Relaxed structures from a DFT study of S at the (11-21)[1-100] symmetric tilt grain boundary in hcp Ru

They can include metastable forms and reference structures, such as a clean host or a free molecule. Learned potentials proposed many of the starting structures, and made any amorphous part.

A periodic cell (Ru159S), relaxed in r2SCAN with the first 28 atoms held:
160
Lattice="9.3673 0 0 -4.6836 8.9433 0 0 0 25.8807" pbc="T T T"
Ru 2.342 2.517 0
Ru 7.025 2.517 0
Ru 0 6.989 0
Ru 4.684 6.989 0
Ru 1.033 0.376 0.723
Ru 5.717 0.376 0.723
Ru -1.309 4.848 0.723
Ru 3.375 4.848 0.723
Ru 0.158 2.822 1.337
Ru 4.842 2.822 1.337
Ru -2.184 7.294 1.337
Ru 2.5 7.294 1.337
Ru 3.35 0.806 1.944
Ru 8.034 0.806 1.944
Ru 1.008 5.278 1.944
Ru 5.692 5.278 1.944
Ru 1.333 0.806 23.937
Ru 6.017 0.806 23.937
Ru -1.008 5.278 23.937
Ru 3.675 5.278 23.937
Ru -0.158 2.822 24.543
Ru 4.526 2.822 24.543
Ru -2.5 7.294 24.543
Ru 2.184 7.294 24.543
Ru 3.65 0.376 25.157
Ru 8.334 0.376 25.157
Ru 1.309 4.848 25.157
Ru 5.992 4.848 25.157
Ru 2.503 3.232 2.609
Ru 7.186 3.231 2.606
Ru 0.161 7.704 2.608
Ru 4.845 7.705 2.606
Ru 0.977 1.208 3.25
Ru 5.661 1.208 3.249
Ru -1.365 5.679 3.248
Ru 3.319 5.681 3.248
Ru 0.198 3.663 3.89
Ru 4.881 3.665 3.889
Ru -2.144 8.135 3.89
Ru 2.541 8.134 3.891
Ru 3.32 1.633 4.542
Ru 8.003 1.636 4.539
Ru 0.977 6.104 4.541
Ru 5.661 6.107 4.54
Ru 2.542 4.08 5.189
Ru 7.224 4.08 5.191
Ru 0.199 8.55 5.189
Ru 4.882 8.551 5.191
Ru 0.988 2.05 5.838
Ru 5.67 2.049 5.834
Ru -1.355 6.52 5.834
Ru 3.326 6.521 5.834
Ru 2.542 0.018 6.477
Ru 7.224 0.016 6.465
Ru 0.201 4.49 6.471
Ru 4.884 4.492 6.471
Ru 3.331 2.465 7.11
Ru 8.02 2.461 7.104
Ru 0.989 6.921 7.11
Ru 5.673 6.933 7.113
Ru 0.212 0.433 7.749
Ru 4.891 0.428 7.756
Ru -2.129 4.897 7.754
Ru 2.547 4.902 7.762
Ru 0.991 2.87 8.406
Ru 5.685 2.887 8.397
Ru -1.351 7.333 8.403
Ru 3.333 7.346 8.409
Ru 2.569 0.836 9.05
Ru 7.221 0.852 9.067
Ru 0.225 5.306 9.071
Ru 4.899 5.335 9.059
Ru -1.334 3.316 9.694
Ru 3.372 3.331 9.698
Ru -3.677 7.78 9.683
Ru 1.022 7.756 9.694
Ru 0.129 1.247 10.311
Ru 4.935 1.256 10.291
Ru -2.178 5.739 10.335
Ru 2.514 5.72 10.35
Ru 5.701 3.697 10.999
Ru -1.29 8.093 11.013
Ru 3.312 8.159 10.984
Ru 1.099 3.575 11.077
S 2.506 1.647 11.339
Ru 7.222 1.685 11.576
Ru 0.21 6.125 11.576
Ru 4.884 6.261 11.584
Ru 1.051 8.619 12.244
Ru -1.267 4.155 12.251
Ru 3.509 4.277 12.302
Ru -3.413 8.819 12.31
Ru 4.438 1.945 12.887
Ru -0.159 1.995 13.049
Ru -2.425 6.435 12.98
Ru 2.235 6.459 13.011
Ru 5.953 4.028 13.627
Ru 1.284 4.073 13.645
Ru 3.663 8.532 13.615
Ru -1.074 8.518 13.67
Ru 6.797 1.585 14.212
Ru 4.503 6.061 14.239
Ru 2.134 1.597 14.279
Ru -0.171 6.089 14.266
Ru -1.04 3.629 14.907
Ru 3.636 3.628 14.892
Ru -3.392 8.11 14.88
Ru 1.329 8.111 14.908
Ru 4.478 1.21 15.529
Ru -2.547 5.675 15.538
Ru -0.227 1.204 15.553
Ru 2.146 5.682 15.553
Ru 1.332 3.237 16.183
Ru 6.018 3.231 16.172
Ru -0.996 7.707 16.186
Ru 3.685 7.706 16.176
Ru 2.115 0.791 16.806
Ru 6.804 0.794 16.828
Ru -0.219 5.265 16.828
Ru 4.47 5.26 16.823
Ru -0.998 2.823 17.482
Ru 3.687 2.823 17.479
Ru -3.333 7.294 17.483
Ru 1.348 7.295 17.479
Ru 4.47 0.385 18.123
Ru 9.156 0.38 18.129
Ru 2.133 4.852 18.129
Ru 6.816 4.854 18.125
Ru 1.35 2.415 18.769
Ru 6.029 2.418 18.77
Ru -0.992 6.89 18.77
Ru 3.693 6.887 18.768
Ru -0.202 4.453 19.408
Ru 4.48 4.452 19.405
Ru -2.545 8.924 19.408
Ru 2.138 8.925 19.403
Ru -0.989 2.018 20.048
Ru 3.695 2.016 20.046
Ru -3.33 6.488 20.044
Ru 1.354 6.49 20.048
Ru 2.141 4.05 20.691
Ru 6.825 4.051 20.69
Ru -0.201 8.522 20.689
Ru 4.483 8.521 20.688
Ru 1.361 1.611 21.341
Ru 6.047 1.611 21.34
Ru -0.979 6.082 21.342
Ru 3.705 6.082 21.342
Ru -0.198 3.644 21.994
Ru 4.486 3.643 21.993
Ru -2.54 8.115 21.991
Ru 2.144 8.115 21.993
Ru 3.704 1.194 22.632
Ru 8.387 1.193 22.631
Ru 1.362 5.665 22.632
Ru 6.046 5.665 22.631
Ru 2.18 3.223 23.271
Ru 6.864 3.223 23.271
Ru -0.162 7.695 23.271
Ru 4.522 7.694 23.273

A periodic cell (Ru159S), relaxed in r2SCAN with the first 28 atoms held:
160
Lattice="9.3673 0 0 -4.6836 8.9433 0 0 0 25.8807" pbc="T T T"
Ru 2.342 2.517 0
Ru 7.025 2.517 0
Ru 0 6.989 0
Ru 4.684 6.989 0
Ru 1.033 0.376 0.723
Ru 5.717 0.376 0.723
Ru -1.309 4.848 0.723
Ru 3.375 4.848 0.723
Ru 0.158 2.822 1.337
Ru 4.842 2.822 1.337
Ru -2.184 7.294 1.337
Ru 2.5 7.294 1.337
Ru 3.35 0.806 1.944
Ru 8.034 0.806 1.944
Ru 1.008 5.278 1.944
Ru 5.692 5.278 1.944
Ru 1.333 0.806 23.937
Ru 6.017 0.806 23.937
Ru -1.008 5.278 23.937
Ru 3.675 5.278 23.937
Ru -0.158 2.822 24.543
Ru 4.526 2.822 24.543
Ru -2.5 7.294 24.543
Ru 2.184 7.294 24.543
Ru 3.65 0.376 25.157
Ru 8.334 0.376 25.157
Ru 1.309 4.848 25.157
Ru 5.992 4.848 25.157
Ru 2.49 3.22 2.608
Ru 7.174 3.222 2.607
Ru 0.148 7.693 2.608
Ru 4.832 7.692 2.608
Ru 0.963 1.192 3.249
Ru 3.305 5.662 3.249
Ru 5.647 1.192 3.251
Ru -1.379 5.662 3.252
Ru 0.177 3.641 3.887
Ru 4.861 3.643 3.886
Ru -2.165 8.115 3.885
Ru 2.519 8.114 3.885
Ru 3.294 1.608 4.542
Ru 7.979 1.609 4.54
Ru 0.952 6.08 4.541
Ru 5.638 6.081 4.54
Ru 2.509 4.048 5.189
Ru 7.193 4.045 5.192
Ru 0.168 8.517 5.19
Ru 4.851 8.52 5.188
Ru 0.949 2.016 5.835
Ru 5.632 2.012 5.83
Ru -1.393 6.487 5.833
Ru 3.291 6.487 5.835
Ru 4.843 4.45 6.47
Ru 0.158 4.452 6.476
Ru -2.181 8.923 6.471
Ru 2.501 8.923 6.471
Ru 3.287 2.41 7.104
Ru 7.971 2.413 7.12
Ru 0.945 6.885 7.11
Ru 5.629 6.889 7.107
Ru 0.159 0.381 7.754
Ru 4.843 0.369 7.756
Ru -2.182 4.858 7.754
Ru 2.495 4.854 7.75
Ru 0.932 2.82 8.396
Ru 5.622 2.821 8.397
Ru -1.403 7.292 8.413
Ru 3.275 7.29 8.404
Ru 4.828 5.274 9.037
Ru 2.495 0.789 9.056
Ru 7.182 0.778 9.055
Ru 0.155 5.258 9.052
Ru -1.419 3.224 9.693
Ru 3.295 3.237 9.707
Ru -3.745 7.713 9.698
Ru 0.928 7.688 9.712
Ru 0.133 1.205 10.332
Ru 4.801 1.185 10.326
Ru -2.236 5.7 10.345
Ru 2.473 5.693 10.337
Ru 5.557 3.614 10.926
Ru 1.015 3.616 10.974
Ru -1.359 8.071 11.016
Ru 3.326 8.103 11.002
Ru 2.51 1.599 11.612
Ru 7.113 1.575 11.639
Ru 4.826 6.075 11.619
Ru 0.052 5.961 11.707
S -1.253 3.877 12
Ru 3.329 4.065 12.208
Ru 0.97 8.494 12.196
Ru -3.693 8.582 12.214
Ru 4.717 1.951 12.921
Ru 2.358 6.435 12.942
Ru -0.05 2.052 12.958
Ru -2.363 6.513 12.962
Ru 6.174 4.101 13.51
Ru 1.373 4.144 13.714
Ru -1.01 8.61 13.688
Ru 3.673 8.582 13.671
Ru 2.193 1.688 14.274
Ru 6.926 1.689 14.293
Ru 4.58 6.122 14.255
Ru -0.122 6.172 14.304
Ru -0.949 3.706 14.93
Ru 3.751 3.689 14.857
Ru -3.331 8.16 14.877
Ru 1.359 8.184 14.891
Ru -0.12 1.271 15.543
Ru -2.466 5.74 15.533
Ru 4.55 1.278 15.555
Ru 2.219 5.745 15.56
Ru 1.421 3.298 16.192
Ru 6.084 3.305 16.164
Ru -0.947 7.778 16.2
Ru 3.744 7.763 16.182
Ru 2.18 0.85 16.825
Ru 6.863 0.849 16.828
Ru -0.152 5.325 16.84
Ru 4.53 5.313 16.821
Ru -0.932 2.881 17.459
Ru 3.75 2.878 17.479
Ru -3.285 7.345 17.473
Ru 1.402 7.35 17.479
Ru -0.164 0.43 18.129
Ru 4.524 0.432 18.131
Ru -2.502 4.903 18.124
Ru 2.185 4.902 18.133
Ru 1.396 2.459 18.777
Ru 6.081 2.464 18.765
Ru -0.949 6.932 18.777
Ru 3.736 6.931 18.773
Ru 2.178 0.017 19.41
Ru 6.863 0.021 19.411
Ru -0.164 4.487 19.412
Ru 4.524 4.491 19.411
Ru -0.952 2.051 20.049
Ru 3.732 2.053 20.044
Ru -3.294 6.523 20.045
Ru 1.388 6.525 20.047
Ru 2.173 4.081 20.694
Ru 6.856 4.078 20.69
Ru 4.514 8.55 20.69
Ru -0.171 8.552 20.693
Ru 1.388 1.636 21.338
Ru 6.071 1.637 21.339
Ru -0.955 6.106 21.342
Ru 3.73 6.107 21.34
Ru -0.179 3.663 21.995
Ru 4.504 3.663 21.993
Ru -2.522 8.134 21.995
Ru 2.162 8.135 21.995
Ru 3.719 1.208 22.631
Ru 8.404 1.209 22.63
Ru 1.378 5.679 22.633
Ru 6.061 5.679 22.632
Ru 2.189 3.23 23.274
Ru 6.873 3.231 23.274
Ru -0.153 7.702 23.274
Ru 4.531 7.702 23.273

A periodic cell (Ru159S), relaxed in r2SCAN with the first 28 atoms held:
160
Lattice="9.3673 0 0 -4.6836 8.9433 0 0 0 25.8807" pbc="T T T"
Ru 2.342 2.517 0
Ru 7.025 2.517 0
Ru 0 6.989 0
Ru 4.684 6.989 0
Ru 1.033 0.376 0.723
Ru 5.717 0.376 0.723
Ru -1.309 4.848 0.723
Ru 3.375 4.848 0.723
Ru 0.158 2.822 1.337
Ru 4.842 2.822 1.337
Ru -2.184 7.294 1.337
Ru 2.5 7.294 1.337
Ru 3.35 0.806 1.944
Ru 8.034 0.806 1.944
Ru 1.008 5.278 1.944
Ru 5.692 5.278 1.944
Ru 1.333 0.806 23.937
Ru 6.017 0.806 23.937
Ru -1.008 5.278 23.937
Ru 3.675 5.278 23.937
Ru -0.158 2.822 24.543
Ru 4.526 2.822 24.543
Ru -2.5 7.294 24.543
Ru 2.184 7.294 24.543
Ru 3.65 0.376 25.157
Ru 8.334 0.376 25.157
Ru 1.309 4.848 25.157
Ru 5.992 4.848 25.157
Ru 2.507 3.236 2.605
Ru 7.191 3.236 2.607
Ru 0.165 7.709 2.607
Ru 4.849 7.708 2.608
Ru 0.983 1.213 3.247
Ru 5.666 1.213 3.248
Ru -1.359 5.685 3.248
Ru 3.324 5.685 3.247
Ru 0.205 3.67 3.888
Ru 4.89 3.671 3.889
Ru -2.136 8.142 3.891
Ru 2.548 8.144 3.89
Ru 3.331 1.646 4.536
Ru 8.014 1.643 4.541
Ru 0.987 6.116 4.536
Ru 5.672 6.114 4.539
Ru -2.13 4.09 5.194
Ru 2.551 4.092 5.188
Ru -4.472 8.561 5.188
Ru 0.211 8.562 5.191
Ru 0.999 2.058 5.83
Ru 5.685 2.063 5.833
Ru -1.344 6.531 5.834
Ru 3.341 6.535 5.832
Ru 2.56 0.031 6.463
Ru 7.244 0.037 6.478
Ru 0.213 4.504 6.463
Ru 4.9 4.505 6.467
Ru 3.352 2.475 7.101
Ru 8.034 2.475 7.117
Ru 1.008 6.949 7.102
Ru 5.69 6.946 7.108
Ru 4.919 0.448 7.752
Ru 0.235 0.453 7.772
Ru -2.114 4.916 7.764
Ru 2.569 4.923 7.75
Ru 1.017 2.898 8.386
Ru 5.706 2.886 8.406
Ru -1.334 7.36 8.408
Ru 3.353 7.364 8.401
Ru 2.598 0.864 9.048
Ru 0.232 5.346 9.044
Ru 7.269 0.871 9.081
Ru 4.928 5.33 9.056
Ru -1.312 3.32 9.723
Ru 3.381 3.339 9.671
Ru -3.648 7.791 9.689
Ru 1.033 7.808 9.68
Ru 0.232 1.288 10.291
Ru 2.526 5.772 10.327
Ru 4.914 1.288 10.35
Ru -2.156 5.745 10.36
Ru 1.062 3.738 10.955
Ru 5.75 3.678 11.023
Ru -1.308 8.191 10.982
Ru 3.405 8.186 10.989
Ru 2.611 1.731 11.501
Ru 0.218 6.196 11.542
Ru 4.904 6.167 11.557
Ru 7.404 1.689 11.737
Ru 3.436 4.165 12.248
Ru -1.213 4.193 12.283
Ru 1.11 8.623 12.271
Ru -3.556 8.685 12.264
Ru 4.559 1.949 13.006
Ru -2.46 6.419 13.002
Ru 2.215 6.383 13.017
S -0.029 1.632 13.182
Ru 1.214 3.971 13.574
Ru 5.962 4.03 13.642
Ru -1.04 8.482 13.641
Ru 3.548 8.519 13.623
Ru 2.146 1.556 14.213
Ru -0.203 6.011 14.222
Ru 4.483 6.042 14.231
Ru 6.701 1.575 14.331
Ru -1.092 3.634 14.902
Ru 3.629 3.609 14.89
Ru -3.394 8.069 14.888
Ru 1.277 8.059 14.908
Ru 4.455 1.183 15.539
Ru 2.108 5.632 15.528
Ru -0.243 1.183 15.553
Ru -2.567 5.656 15.552
Ru 1.32 3.21 16.17
Ru 5.987 3.225 16.209
Ru -1.03 7.683 16.18
Ru 3.661 7.677 16.174
Ru 2.095 0.767 16.83
Ru 6.787 0.766 16.835
Ru -0.234 5.244 16.822
Ru 4.44 5.24 16.825
Ru -1.013 2.808 17.485
Ru 3.66 2.802 17.482
Ru -3.357 7.272 17.484
Ru 1.33 7.265 17.477
Ru 4.452 0.362 18.132
Ru 9.138 0.364 18.114
Ru 2.114 4.835 18.125
Ru 6.799 4.839 18.134
Ru 1.33 2.402 18.766
Ru 6.017 2.398 18.774
Ru -1.008 6.874 18.772
Ru 3.672 6.873 18.77
Ru -0.218 4.438 19.407
Ru 4.465 4.439 19.405
Ru -2.56 8.913 19.403
Ru 2.123 8.906 19.413
Ru -1.001 2.001 20.047
Ru 3.683 2.005 20.048
Ru -3.343 6.478 20.048
Ru 1.34 6.474 20.047
Ru 2.129 4.038 20.688
Ru 6.814 4.04 20.693
Ru -0.213 8.51 20.689
Ru 4.471 8.511 20.691
Ru 1.354 1.6 21.341
Ru 6.036 1.601 21.343
Ru -0.988 6.073 21.344
Ru 3.695 6.072 21.342
Ru -0.204 3.634 21.992
Ru 4.479 3.635 21.994
Ru -2.547 8.108 21.994
Ru 2.137 8.107 21.992
Ru 3.698 1.187 22.633
Ru 8.382 1.189 22.633
Ru 1.357 5.658 22.632
Ru 6.041 5.66 22.632
Ru 2.178 3.22 23.271
Ru 6.86 3.219 23.271
Ru -0.164 7.69 23.273
Ru 4.519 7.69 23.271

A periodic cell (Ru159S), relaxed in r2SCAN with the first 28 atoms held:
160
Lattice="9.3673 0 0 -4.6836 8.9433 0 0 0 25.8807" pbc="T T T"
Ru 2.342 2.517 0
Ru 7.025 2.517 0
Ru 0 6.989 0
Ru 4.684 6.989 0
Ru 1.033 0.376 0.723
Ru 5.717 0.376 0.723
Ru -1.309 4.848 0.723
Ru 3.375 4.848 0.723
Ru 0.158 2.822 1.337
Ru 4.842 2.822 1.337
Ru -2.184 7.294 1.337
Ru 2.5 7.294 1.337
Ru 3.35 0.806 1.944
Ru 8.034 0.806 1.944
Ru 1.008 5.278 1.944
Ru 5.692 5.278 1.944
Ru 1.333 0.806 23.937
Ru 6.017 0.806 23.937
Ru -1.008 5.278 23.937
Ru 3.675 5.278 23.937
Ru -0.158 2.822 24.543
Ru 4.526 2.822 24.543
Ru -2.5 7.294 24.543
Ru 2.184 7.294 24.543
Ru 3.65 0.376 25.157
Ru 8.334 0.376 25.157
Ru 1.309 4.848 25.157
Ru 5.992 4.848 25.157
Ru 2.498 3.243 2.608
Ru 7.181 3.243 2.606
Ru 0.155 7.716 2.606
Ru 4.84 7.715 2.607
Ru 0.967 1.225 3.252
Ru 5.649 1.225 3.252
Ru -1.375 5.697 3.25
Ru 3.307 5.696 3.251
Ru 0.185 3.683 3.886
Ru 4.869 3.686 3.886
Ru -2.156 8.158 3.89
Ru 2.529 8.157 3.889
Ru 3.303 1.663 4.543
Ru 7.988 1.663 4.539
Ru 0.961 6.135 4.535
Ru 5.646 6.135 4.54
Ru 2.521 4.113 5.195
Ru 7.206 4.113 5.193
Ru 0.18 8.585 5.189
Ru 4.861 8.582 5.189
Ru 0.963 2.086 5.839
Ru 5.65 2.084 5.827
Ru -1.379 6.563 5.838
Ru 3.304 6.559 5.837
Ru 2.516 0.067 6.48
Ru 7.204 0.057 6.471
Ru 0.176 4.538 6.461
Ru 4.854 4.534 6.463
Ru 3.299 2.51 7.112
Ru 7.988 2.507 7.114
Ru 0.967 6.982 7.098
Ru 5.641 6.976 7.101
Ru -2.171 4.965 7.75
Ru 0.176 0.474 7.756
Ru 4.86 0.481 7.755
Ru 2.521 4.954 7.757
Ru 0.951 2.92 8.396
Ru 5.656 2.937 8.418
Ru -1.392 7.421 8.411
Ru 3.291 7.395 8.43
Ru 0.154 5.424 9.027
Ru 4.863 5.4 9.046
Ru 2.521 0.92 9.076
Ru 7.18 0.902 9.066
Ru -1.417 3.357 9.659
Ru 3.379 3.36 9.664
Ru -3.695 7.846 9.675
Ru 0.983 7.838 9.683
Ru 4.863 1.324 10.329
Ru 0.12 1.266 10.352
Ru 2.432 5.716 10.415
Ru -2.196 5.813 10.358
S 0.976 3.82 10.678
Ru 5.657 3.763 10.955
Ru 3.315 8.221 10.991
Ru -1.351 8.321 11.028
Ru 7.188 1.781 11.594
Ru 4.843 6.29 11.569
Ru 0.081 6.357 11.577
Ru 2.216 2.103 11.667
Ru -1.002 4.162 12.246
Ru -3.537 8.675 12.266
Ru 1.099 8.663 12.252
Ru 3.652 4.251 12.405
Ru -0.089 1.867 13.031
Ru 4.574 1.906 12.953
Ru -2.406 6.374 12.964
Ru 2.249 6.402 12.976
Ru 1.366 3.919 13.613
Ru 6.066 3.946 13.579
Ru -1.005 8.447 13.671
Ru 3.678 8.442 13.672
Ru 2.218 1.518 14.236
Ru -0.127 5.964 14.239
Ru 6.849 1.512 14.255
Ru 4.55 5.965 14.251
Ru -0.975 3.555 14.888
Ru 3.727 3.559 14.915
Ru -3.341 8.027 14.888
Ru 1.34 8.027 14.899
Ru -2.499 5.604 15.525
Ru 2.182 5.598 15.524
Ru -0.172 1.126 15.562
Ru 4.521 1.135 15.553
Ru 1.391 3.158 16.155
Ru 6.074 3.164 16.175
Ru -0.96 7.629 16.18
Ru 3.722 7.63 16.184
Ru 2.161 0.726 16.839
Ru 6.848 0.728 16.829
Ru -0.175 5.193 16.824
Ru 4.51 5.193 16.831
Ru -0.954 2.764 17.484
Ru 3.726 2.76 17.491
Ru -3.301 7.232 17.476
Ru 1.382 7.23 17.472
Ru 4.507 0.323 18.125
Ru 9.191 0.325 18.127
Ru -2.514 4.801 18.123
Ru 2.166 4.798 18.12
Ru 1.379 2.369 18.766
Ru 6.064 2.369 18.763
Ru -0.962 6.837 18.768
Ru 3.72 6.838 18.771
Ru -0.175 4.407 19.406
Ru 4.509 4.408 19.408
Ru -2.518 8.878 19.405
Ru 2.165 8.879 19.406
Ru -0.963 1.977 20.046
Ru 3.72 1.977 20.046
Ru -3.305 6.449 20.045
Ru 1.378 6.448 20.045
Ru 2.164 4.016 20.689
Ru 6.846 4.015 20.689
Ru -0.18 8.485 20.692
Ru 4.504 8.485 20.693
Ru 1.379 1.581 21.342
Ru 6.062 1.581 21.341
Ru -0.964 6.053 21.341
Ru 3.72 6.053 21.341
Ru -0.183 3.62 21.994
Ru 4.501 3.619 21.994
Ru -2.525 8.092 21.993
Ru 2.158 8.091 21.994
Ru 3.713 1.176 22.63
Ru 8.397 1.176 22.63
Ru 1.371 5.647 22.629
Ru 6.055 5.647 22.63
Ru 2.19 3.21 23.271
Ru 6.873 3.21 23.271
Ru -0.152 7.682 23.271
Ru 4.532 7.682 23.271

A periodic cell (Ru159S), relaxed in r2SCAN with the first 28 atoms held:
160
Lattice="9.3673 0 0 -4.6836 8.9433 0 0 0 25.8807" pbc="T T T"
Ru 2.342 2.517 0
Ru 7.025 2.517 0
Ru 0 6.989 0
Ru 4.684 6.989 0
Ru 1.033 0.376 0.723
Ru 5.717 0.376 0.723
Ru -1.309 4.848 0.723
Ru 3.375 4.848 0.723
Ru 0.158 2.822 1.337
Ru 4.842 2.822 1.337
Ru -2.184 7.294 1.337
Ru 2.5 7.294 1.337
Ru 3.35 0.806 1.944
Ru 8.034 0.806 1.944
Ru 1.008 5.278 1.944
Ru 5.692 5.278 1.944
Ru 1.333 0.806 23.937
Ru 6.017 0.806 23.937
Ru -1.008 5.278 23.937
Ru 3.675 5.278 23.937
Ru -0.158 2.822 24.543
Ru 4.526 2.822 24.543
Ru -2.5 7.294 24.543
Ru 2.184 7.294 24.543
Ru 3.65 0.376 25.157
Ru 8.334 0.376 25.157
Ru 1.309 4.848 25.157
Ru 5.992 4.848 25.157
Ru 2.498 3.231 2.605
Ru 7.183 3.231 2.604
Ru 0.158 7.701 2.606
Ru 4.842 7.703 2.607
Ru 0.974 1.203 3.246
Ru 5.659 1.205 3.246
Ru -1.368 5.676 3.246
Ru 3.316 5.677 3.246
Ru 0.191 3.659 3.883
Ru 4.876 3.66 3.883
Ru -2.147 8.132 3.884
Ru 2.535 8.132 3.882
Ru 3.315 1.63 4.534
Ru 7.994 1.634 4.535
Ru 0.971 6.104 4.535
Ru 5.654 6.104 4.534
Ru 2.533 4.075 5.185
Ru 7.218 4.073 5.187
Ru 0.189 8.547 5.185
Ru 4.873 8.551 5.207
Ru 0.982 2.05 5.826
Ru 5.662 2.051 5.832
Ru -1.365 6.508 5.831
Ru 3.316 6.516 5.83
Ru 2.535 0.014 6.459
Ru 7.215 0.016 6.46
Ru 0.186 4.486 6.465
Ru 4.873 4.482 6.465
Ru 8.012 2.448 7.1
Ru 3.321 2.456 7.095
Ru 0.979 6.925 7.106
Ru 5.667 6.917 7.098
Ru 0.201 0.414 7.731
Ru 2.535 4.899 7.744
Ru 4.875 0.426 7.775
Ru -2.148 4.892 7.752
Ru 0.987 2.883 8.383
Ru 5.652 2.875 8.399
Ru -1.361 7.327 8.39
Ru 3.319 7.331 8.399
Ru 2.55 0.826 9.022
Ru 7.195 0.835 8.996
Ru 4.873 5.316 9.043
Ru 0.201 5.294 9.057
Ru -1.34 3.286 9.698
Ru 3.311 3.292 9.682
Ru -3.683 7.743 9.681
Ru 0.983 7.769 9.686
Ru 4.828 1.267 10.337
Ru -2.189 5.734 10.328
Ru 2.49 5.74 10.339
S -0.252 1.428 10.758
Ru 1.015 3.694 10.986
Ru 5.663 3.717 10.993
Ru -1.344 8.143 10.981
Ru 3.367 8.216 10.965
Ru 2.517 1.646 11.572
Ru 0.182 6.158 11.577
Ru 4.827 6.183 11.574
Ru 7.05 1.731 11.68
Ru 3.394 4.131 12.225
Ru -1.289 4.161 12.242
Ru -3.618 8.589 12.223
Ru 1.034 8.583 12.252
Ru 4.57 1.941 12.985
Ru -0.045 1.97 13.01
Ru -2.418 6.427 12.978
Ru 2.322 6.431 12.951
Ru 5.983 4.048 13.661
Ru 1.309 4.072 13.66
Ru -1.045 8.532 13.668
Ru 3.649 8.53 13.671
Ru 2.171 1.617 14.272
Ru 6.848 1.612 14.277
Ru -0.178 6.078 14.26
Ru 4.524 6.079 14.267
Ru -1.03 3.645 14.91
Ru 3.658 3.644 14.9
Ru -3.37 8.113 14.894
Ru 1.316 8.112 14.893
Ru -2.516 5.693 15.547
Ru 2.163 5.693 15.548
Ru -0.187 1.219 15.573
Ru 4.507 1.216 15.556
Ru 1.355 3.246 16.186
Ru 6.041 3.244 16.19
Ru -0.984 7.717 16.191
Ru 3.699 7.712 16.187
Ru 2.137 0.797 16.828
Ru 6.822 0.793 16.839
Ru -0.201 5.269 16.831
Ru 4.48 5.269 16.834
Ru -0.982 2.83 17.491
Ru 3.704 2.829 17.486
Ru -3.32 7.3 17.481
Ru 1.363 7.299 17.485
Ru -0.196 0.387 18.135
Ru 4.487 0.386 18.136
Ru -2.539 4.861 18.135
Ru 2.146 4.86 18.132
Ru 1.362 2.422 18.776
Ru 6.043 2.421 18.777
Ru -0.981 6.893 18.777
Ru 3.703 6.894 18.776
Ru -0.191 4.457 19.413
Ru 4.492 4.457 19.412
Ru -2.535 8.927 19.413
Ru 2.149 8.927 19.415
Ru 1.363 6.493 20.05
Ru -0.979 2.021 20.052
Ru 3.704 2.021 20.051
Ru -3.321 6.493 20.052
Ru 2.149 4.054 20.694
Ru 6.833 4.053 20.694
Ru -0.193 8.525 20.696
Ru 4.491 8.524 20.695
Ru 1.368 1.614 21.344
Ru 6.052 1.613 21.345
Ru -0.973 6.085 21.345
Ru 3.711 6.085 21.345
Ru -0.193 3.645 21.996
Ru 4.491 3.645 21.996
Ru -2.535 8.117 21.997
Ru 2.149 8.116 21.995
Ru 3.707 1.195 22.634
Ru 8.391 1.195 22.634
Ru 1.365 5.667 22.634
Ru 6.05 5.666 22.634
Ru 2.183 3.223 23.274
Ru 6.867 3.223 23.274
Ru -0.159 7.694 23.273
Ru 4.525 7.694 23.275
